Relaxed structures: Pa-3 PdSb2(111) on Fddd TiSi2(001)

1 cell of PdSb2(111) on 4 of TiSi2(001), with [1-10] along [110]; the film is strained by +4.0% and +3.4% in the plane and −4.0% along its normal. The learned potential PET-MAD placed the film on the substrate, for up to three pairs of terminations. DFT then relaxed up to 6 Å on each side of the interface, with the rest of the substrate held and the rest of the film rigid, and the same atoms of each slab alone.

The interface (16 Pd, 32 Sb, 48 Si and 24 Ti atoms), relaxed in r2SCAN+rVV10:
120
Lattice="9.513 0 0 4.7149 8.2623 0 0 0 40.32" pbc="T T F"
Ti 7.11 4.13 6.943
Ti 11.866 4.13 6.943
Ti 9.467 8.261 6.943
Ti 14.224 8.261 6.943
Si 2.381 1.488 6.966
Si 7.138 1.488 6.966
Si 4.732 2.642 6.968
Si 9.489 2.642 6.968
Si 4.739 5.619 6.966
Si 9.495 5.619 6.966
Si 7.09 6.773 6.968
Si 11.846 6.773 6.968
Ti 2.377 -0.001 9.047
Ti 7.134 -0.001 9.047
Ti 4.735 4.131 9.047
Ti 9.491 4.131 9.047
Si 4.777 1.376 9.074
Si 9.534 1.376 9.074
Si 2.334 2.752 9.073
Si 7.091 2.752 9.073
Si 7.135 5.507 9.074
Si 11.891 5.507 9.074
Si 4.692 6.883 9.073
Si 9.448 6.883 9.073
Si 1.158 0.661 11.179
Si 5.915 0.661 11.179
Ti 3.556 2.065 11.182
Ti 8.313 2.065 11.182
Si 5.951 3.47 11.179
Si 10.708 3.47 11.179
Si 3.515 4.792 11.179
Si 8.272 4.792 11.179
Ti 5.913 6.197 11.182
Ti 10.67 6.197 11.182
Si 8.309 7.601 11.179
Si 13.065 7.601 11.179
Si 3.545 0.669 13.296
Si 8.282 0.676 13.285
Ti 1.177 2.063 13.306
Ti 5.936 2.065 13.298
Si 3.587 3.461 13.3
Si 8.338 3.467 13.303
Si 5.889 4.797 13.302
Si 10.641 4.802 13.309
Ti 3.54 6.2 13.296
Ti 8.3 6.196 13.314
Si 5.95 7.585 13.287
Si 10.69 7.593 13.296
Ti 0.006 0.009 15.367
Si 2.429 1.358 15.431
Si 7.187 1.384 15.427
Si 4.693 2.721 15.436
Si 9.438 2.757 15.448
Ti 2.362 4.131 15.411
Ti 7.114 4.129 15.424
Si 4.791 5.541 15.428
Si 11.802 6.903 15.412
Ti 9.47 8.255 15.425
Si 9.548 5.53 15.482
Si 7.056 6.885 15.453
Si 9.607 1.38 17.482
Si 2.209 2.67 17.464
Si 6.978 2.671 17.503
Si 7.234 5.567 17.527
Si 12.008 5.575 17.459
Si 4.644 6.916 17.494
Si 4.832 1.4 17.581
Ti 4.762 4.132 17.557
Si 9.371 6.875 17.599
Ti 11.868 8.259 17.627
Ti 9.498 4.122 17.688
Ti 7.084 8.259 17.665
Pd 3.469 2.137 19.343
Pd 8.341 2.066 19.303
Pd 5.847 6.104 19.332
Pd 10.768 6.183 19.338
Sb 3.475 4.751 19.933
Sb 7.14 0.02 20.602
Sb 7.105 4.097 20.555
Sb 10.658 2.101 20.656
Sb 4.782 1.319 21.527
Sb 9.416 5.473 21.523
Sb 5.912 7.63 21.5
Sb 3.543 4.846 22.734
Pd 5.902 3.42 22.9
Pd 10.64 3.462 22.943
Pd 8.268 7.583 22.88
Pd 13.043 7.605 22.91
Sb 8.267 2.076 23.29
Sb 2.363 1.411 24.199
Sb 7.061 5.537 24.203
Sb 10.648 7.562 24.206
Sb 4.703 2.752 25.191
Sb 10.65 4.862 25.186
Sb 4.726 6.898 25.183
Sb 8.293 2.084 26.119
Pd 1.161 0.708 26.496
Pd 5.919 0.706 26.496
Pd 3.522 4.838 26.496
Pd 8.277 4.838 26.496
Sb 8.258 7.591 26.875
Sb 2.313 2.772 27.802
Sb 5.914 4.801 27.805
Sb 11.845 6.927 27.797
Sb 5.883 2.099 28.778
Sb 9.506 4.162 28.769
Sb 14.203 8.238 28.779
Sb 8.266 7.594 29.744
Pd 8.297 2.079 30.005
Pd 3.538 2.093 30.096
Pd 5.883 6.21 30.092
Pd 10.654 6.206 30.093
Sb 3.513 4.834 30.541
Sb 7.12 4.147 31.348
Sb 7.107 0.034 31.363
Sb 10.657 2.059 31.364
Sb 10.249 4.755 32.349
Sb 4.987 2.461 32.353
Sb 4.841 7.281 32.352
Sb 3.526 4.829 33.427

The strained slab of Pa-3 PdSb2(111) alone (16 Pd and 32 Sb atoms), relaxed in r2SCAN+rVV10:
48
Lattice="9.513 0 0 4.7149 8.2623 0 0 0 28" pbc="T T F"
Pd 8.358 2.077 7.007
Pd 3.557 2.301 7.098
Sb 3.573 4.893 7.148
Pd 5.861 6.093 7.096
Pd 10.846 6.184 7.11
Sb 7.222 0.028 8.095
Sb 10.7 2.18 8.093
Sb 7.102 4.058 8.082
Sb 4.862 1.36 9.126
Sb 9.404 5.457 9.134
Sb 5.9 7.717 9.114
Sb 3.563 4.862 9.994
Pd 5.951 3.452 10.446
Pd 8.294 7.596 10.438
Pd 13.047 7.614 10.444
Pd 10.685 3.463 10.451
Sb 8.32 2.095 10.846
Sb 2.392 1.414 11.743
Sb 7.089 5.54 11.747
Sb 10.677 7.566 11.751
Sb 4.732 2.755 12.736
Sb 10.678 4.865 12.731
Sb 4.754 6.901 12.728
Sb 8.322 2.088 13.664
Pd 1.19 0.712 14.041
Pd 5.947 0.709 14.041
Pd 3.551 4.841 14.04
Pd 8.305 4.841 14.041
Sb 8.286 7.594 14.419
Sb 2.341 2.776 15.347
Sb 5.942 4.805 15.35
Sb 11.874 6.93 15.342
Sb 5.912 2.102 16.323
Sb 9.534 4.165 16.314
Sb 4.718 8.241 16.324
Sb 8.294 7.598 17.289
Pd 8.326 2.083 17.55
Pd 3.566 2.096 17.641
Pd 5.911 6.214 17.637
Pd 10.683 6.21 17.637
Sb 3.541 4.838 18.086
Sb 7.135 0.038 18.908
Sb 10.686 2.062 18.909
Sb 7.148 4.15 18.893
Sb 5.015 2.464 19.898
Sb 10.277 4.759 19.893
Sb 4.869 7.284 19.897
Sb 3.554 4.832 20.972

The interface (16 Pd, 32 Sb, 48 Si and 24 Ti atoms), relaxed in r2SCAN+rVV10:
120
Lattice="9.513 0 0 4.7149 8.2623 0 0 0 40.32" pbc="T T F"
Si 2.381 1.488 7.393
Si 7.138 1.488 7.393
Si 4.732 2.642 7.395
Si 9.489 2.642 7.395
Ti 7.11 4.13 7.371
Ti 11.866 4.13 7.371
Si 4.739 5.619 7.393
Si 9.495 5.619 7.393
Si 7.09 6.773 7.395
Si 11.846 6.773 7.395
Ti 9.467 8.261 7.371
Ti 14.224 8.261 7.371
Ti 2.377 -0.001 9.474
Ti 7.134 -0.001 9.474
Si 4.777 1.376 9.501
Si 9.534 1.376 9.501
Si 2.334 2.752 9.5
Si 7.091 2.752 9.5
Ti 4.735 4.131 9.474
Ti 9.491 4.131 9.474
Si 7.135 5.507 9.501
Si 11.891 5.507 9.501
Si 4.692 6.883 9.5
Si 9.448 6.883 9.5
Si 1.158 0.661 11.606
Si 5.915 0.661 11.606
Ti 3.556 2.065 11.609
Ti 8.313 2.065 11.609
Si 5.951 3.47 11.606
Si 10.708 3.47 11.606
Si 3.515 4.792 11.606
Si 8.272 4.792 11.606
Ti 5.913 6.197 11.609
Ti 10.67 6.197 11.609
Si 8.309 7.601 11.606
Si 13.065 7.601 11.606
Si 3.543 0.662 13.734
Si 8.28 0.668 13.73
Ti 1.185 2.06 13.722
Ti 5.937 2.07 13.732
Si 3.575 3.465 13.734
Si 8.35 3.459 13.716
Si 5.886 4.803 13.72
Si 10.663 4.796 13.723
Ti 8.291 6.193 13.721
Ti 13.05 6.202 13.726
Si 5.944 7.596 13.725
Si 10.69 7.599 13.733
Si 9.463 2.721 15.847
Ti 7.123 4.136 15.815
Si 9.541 5.513 15.827
Ti 4.715 8.25 15.837
Ti 4.761 0.005 15.878
Si 2.422 1.362 15.854
Si 7.183 1.417 15.883
Si 4.696 2.77 15.858
Ti 11.865 4.129 15.874
Si 4.775 5.518 15.861
Si 7.048 6.863 15.864
Si 11.806 6.875 15.863
Si 9.615 1.383 17.938
Si 2.245 2.66 17.949
Si 7.208 5.52 17.941
Si 4.633 6.823 17.932
Si 9.335 6.753 17.922
Ti 7.151 0.003 18.013
Si 4.876 1.471 17.953
Si 7.035 2.798 17.976
Ti 9.491 4.129 17.953
Si 11.992 5.622 17.985
Ti 7.088 8.254 18.048
Ti 4.75 4.135 18.054
Pd 8.315 2.005 19.827
Pd 5.951 6.223 19.773
Pd 10.596 6.204 19.848
Pd 3.575 2.091 19.858
Sb 5.875 0.611 20.398
Sb 10.696 3.482 20.375
Sb 4.765 4.197 21.095
Sb 4.704 8.207 21.075
Sb 8.238 6.197 21.196
Sb 2.334 1.226 22.139
Sb 12.004 5.591 22.143
Sb 8.149 3.455 22.172
Sb 5.914 0.723 23.256
Pd 10.669 3.463 23.425
Pd 5.848 3.506 23.486
Pd 8.253 7.556 23.517
Pd 13.035 7.64 23.484
Sb 5.864 6.236 23.865
Sb 9.443 1.427 24.77
Sb 3.517 3.453 24.773
Sb 9.46 5.564 24.766
Sb 3.519 0.752 25.753
Sb 7.108 2.789 25.75
Sb 11.8 6.905 25.758
Sb 5.877 6.238 26.686
Pd 1.146 0.728 27.063
Pd 5.904 0.729 27.063
Pd 3.503 4.859 27.063
Pd 8.258 4.862 27.063
Sb 10.639 3.481 27.442
Sb 8.277 0.722 28.37
Sb 4.717 2.793 28.37
Sb 9.474 6.905 28.426
Sb 2.396 0.013 29.302
Sb 7.112 4.096 29.331
Sb 12.97 6.278 29.31
Sb 10.596 3.496 30.332
Pd 5.908 6.19 30.499
Pd 3.424 2.072 30.639
Pd 8.215 2.094 30.68
Pd 10.706 6.259 30.795
Sb 5.782 0.751 31.255
Sb 4.647 4.183 31.818
Sb 14.201 8.26 31.854
Sb 8.212 6.078 32.002
Sb 2.768 0.536 32.78
Sb 6.923 2.737 32.988
Sb 12.368 6.238 32.952

The strained slab of Pa-3 PdSb2(111) alone (16 Pd and 32 Sb atoms), relaxed in r2SCAN+rVV10:
48
Lattice="9.513 0 0 4.7149 8.2623 0 0 0 26.88" pbc="T T F"
Sb 5.91 0.733 7.247
Pd 5.919 6.233 7.17
Pd 3.533 2.09 7.311
Pd 8.292 2.102 7.304
Pd 10.692 6.242 7.286
Sb 10.678 3.468 7.378
Sb 4.845 4.139 8.231
Sb 8.274 6.389 8.219
Sb 14.063 8.169 8.207
Sb 2.194 1.166 9.33
Sb 8.185 3.711 9.328
Sb 12.076 5.519 9.344
Sb 5.917 0.715 10.102
Pd 10.672 3.457 10.443
Pd 5.87 3.473 10.632
Pd 8.28 7.563 10.631
Pd 13.033 7.629 10.634
Sb 5.883 6.228 10.992
Sb 9.463 1.408 11.9
Sb 3.538 3.434 11.904
Sb 9.48 5.545 11.896
Sb 3.539 0.733 12.884
Sb 7.128 2.77 12.881
Sb 11.82 6.886 12.889
Sb 5.897 6.218 13.816
Pd 1.166 0.709 14.193
Pd 5.924 0.71 14.193
Pd 3.523 4.84 14.194
Pd 8.278 4.842 14.194
Sb 10.66 3.462 14.572
Sb 8.297 0.703 15.501
Sb 4.738 2.773 15.5
Sb 9.494 6.886 15.557
Sb 12.991 6.259 16.441
Sb 7.131 8.256 16.432
Sb 7.132 4.077 16.461
Sb 10.617 3.477 17.462
Pd 5.928 6.171 17.63
Pd 3.444 2.053 17.77
Pd 8.236 2.075 17.811
Pd 10.726 6.24 17.925
Sb 5.803 0.732 18.385
Sb 4.667 4.164 18.948
Sb 4.709 8.241 18.985
Sb 8.232 6.059 19.133
Sb 2.789 0.516 19.91
Sb 6.944 2.718 20.118
Sb 12.388 6.219 20.082

The interface (16 Pd, 32 Sb, 48 Si and 24 Ti atoms), relaxed in r2SCAN+rVV10:
120
Lattice="9.513 0 0 4.7149 8.2623 0 0 0 40.32" pbc="T T F"
Si 2.381 1.488 7.325
Si 7.138 1.488 7.325
Si 4.732 2.642 7.327
Si 9.489 2.642 7.327
Ti 7.11 4.13 7.303
Ti 11.866 4.13 7.303
Si 4.739 5.619 7.325
Si 9.495 5.619 7.325
Si 7.09 6.773 7.327
Si 11.846 6.773 7.327
Ti 9.467 8.261 7.303
Ti 14.224 8.261 7.303
Ti 2.377 -0.001 9.406
Ti 7.134 -0.001 9.406
Si 4.777 1.376 9.433
Si 9.534 1.376 9.433
Si 2.334 2.752 9.432
Si 7.091 2.752 9.432
Ti 4.735 4.131 9.406
Ti 9.491 4.131 9.406
Si 7.135 5.507 9.433
Si 11.891 5.507 9.433
Si 4.692 6.883 9.432
Si 9.448 6.883 9.432
Si 1.158 0.661 11.538
Si 5.915 0.661 11.538
Ti 3.556 2.065 11.541
Ti 8.313 2.065 11.541
Si 5.951 3.47 11.538
Si 10.708 3.47 11.538
Si 3.515 4.792 11.538
Si 8.272 4.792 11.538
Ti 5.913 6.197 11.541
Ti 10.67 6.197 11.541
Si 8.309 7.601 11.538
Si 13.065 7.601 11.538
Ti 5.933 2.059 13.647
Si 10.693 7.593 13.649
Si 3.516 0.677 13.658
Si 8.307 0.656 13.673
Ti 10.687 2.072 13.658
Si 3.583 3.471 13.671
Si 8.342 3.46 13.664
Si 5.88 4.798 13.666
Si 10.641 4.787 13.664
Ti 8.292 6.197 13.658
Ti 13.045 6.198 13.668
Si 5.919 7.606 13.657
Ti 4.759 0.014 15.76
Si 7.157 1.33 15.751
Si 2.365 1.388 15.783
Si 4.733 2.72 15.793
Si 9.486 2.748 15.81
Ti 2.368 4.145 15.812
Ti 7.115 4.141 15.77
Si 4.79 5.527 15.792
Si 9.529 5.518 15.796
Si 7.068 6.946 15.761
Si 11.779 6.875 15.812
Ti 4.709 8.22 15.847
Si 7.093 2.604 17.807
Si 2.726 2.701 17.834
Si 12.332 5.641 17.84
Si 7.011 5.689 17.833
Si 9.204 6.875 17.816
Si 4.818 1.411 17.926
Si 9.29 1.414 17.852
Ti 7.084 0.002 18.026
Ti 2.361 0.081 17.995
Ti 4.9 4.12 17.969
Ti 9.413 4.148 17.966
Si 4.839 6.846 18.411
Sb 10.707 2.23 19.848
Sb 10.659 6.143 19.782
Sb 7.208 4.094 19.963
Sb 3.788 3.65 20.604
Sb 8.218 7.767 20.606
Sb 7.141 1.227 20.704
Sb 4.804 7.007 21.206
Pd 4.778 1.485 21.98
Pd 11.988 5.582 22.017
Pd 9.503 1.434 22.071
Pd 7.15 5.668 22.058
Sb 9.547 4.211 22.464
Sb 5.942 3.585 23.339
Sb 10.749 7.639 23.298
Sb 2.398 1.464 23.351
Sb 8.304 0.788 24.335
Sb 3.608 4.91 24.323
Sb 7.143 7.038 24.324
Sb 9.532 4.251 25.248
Pd 2.402 2.873 25.625
Pd 7.158 2.873 25.626
Pd 4.761 7.005 25.625
Pd 9.517 7.001 25.626
Sb 4.784 1.491 26.005
Sb 1.202 0.828 26.937
Sb 5.98 4.943 26.93
Sb 11.892 6.978 26.934
Sb 8.37 2.168 27.918
Sb 11.917 4.275 27.914
Sb 8.305 6.311 27.922
Sb 4.789 1.499 28.852
Pd 2.41 0.112 29.224
Pd 7.181 0.117 29.221
Pd 4.772 4.26 29.224
Pd 9.533 4.252 29.203
Sb 4.755 7.001 29.741
Sb 1.338 2.258 30.54
Sb 7.159 4.103 30.544
Sb 10.572 6.392 30.543
Sb 7.138 1.394 31.573
Sb 3.68 3.606 31.579
Sb 8.236 7.758 31.579
Pd 4.773 1.505 32.596
Pd 11.857 5.563 32.649
Sb 4.748 7.009 32.593
Pd 9.496 1.554 32.65
Pd 7.195 5.63 32.652
Sb 9.508 4.245 33.059

The strained slab of Pa-3 PdSb2(111) alone (16 Pd and 32 Sb atoms), relaxed in r2SCAN+rVV10:
48
Lattice="9.513 0 0 4.7149 8.2623 0 0 0 26.88" pbc="T T F"
Sb 1.327 0.65 6.83
Sb 11.105 7.172 6.851
Sb 6.127 4.151 7.031
Sb 3.423 3.445 7.84
Sb 7.145 1.512 7.948
Sb 8.4 7.597 7.983
Sb 4.847 6.956 8.549
Pd 11.869 5.687 8.965
Pd 9.575 1.458 9.091
Pd 7.144 5.508 9.12
Pd 4.748 1.483 9.263
Sb 9.546 4.191 9.4
Sb 10.732 7.636 10.434
Sb 2.329 1.471 10.452
Sb 5.913 3.587 10.475
Sb 3.533 4.939 11.324
Sb 8.345 0.793 11.382
Sb 7.115 6.989 11.37
Sb 9.522 4.243 12.308
Pd 2.392 2.864 12.685
Pd 7.148 2.864 12.685
Pd 4.751 6.997 12.685
Pd 9.507 6.993 12.685
Sb 4.774 1.483 13.064
Sb 1.192 0.819 13.997
Sb 5.97 4.935 13.989
Sb 11.882 6.97 13.993
Sb 8.36 2.159 14.977
Sb 11.907 4.267 14.974
Sb 8.295 6.302 14.982
Sb 4.779 1.491 15.912
Pd 2.4 0.104 16.283
Pd 7.17 0.109 16.281
Pd 9.523 4.243 16.262
Pd 4.762 4.252 16.283
Sb 4.745 6.992 16.801
Sb 1.328 2.25 17.599
Sb 7.149 4.094 17.603
Sb 10.562 6.383 17.602
Sb 7.128 1.385 18.633
Sb 3.67 3.598 18.639
Sb 8.226 7.75 18.638
Pd 4.763 1.497 19.655
Pd 9.486 1.545 19.71
Pd 7.185 5.622 19.712
Pd 11.846 5.555 19.708
Sb 4.738 7.001 19.652
Sb 9.498 4.236 20.118
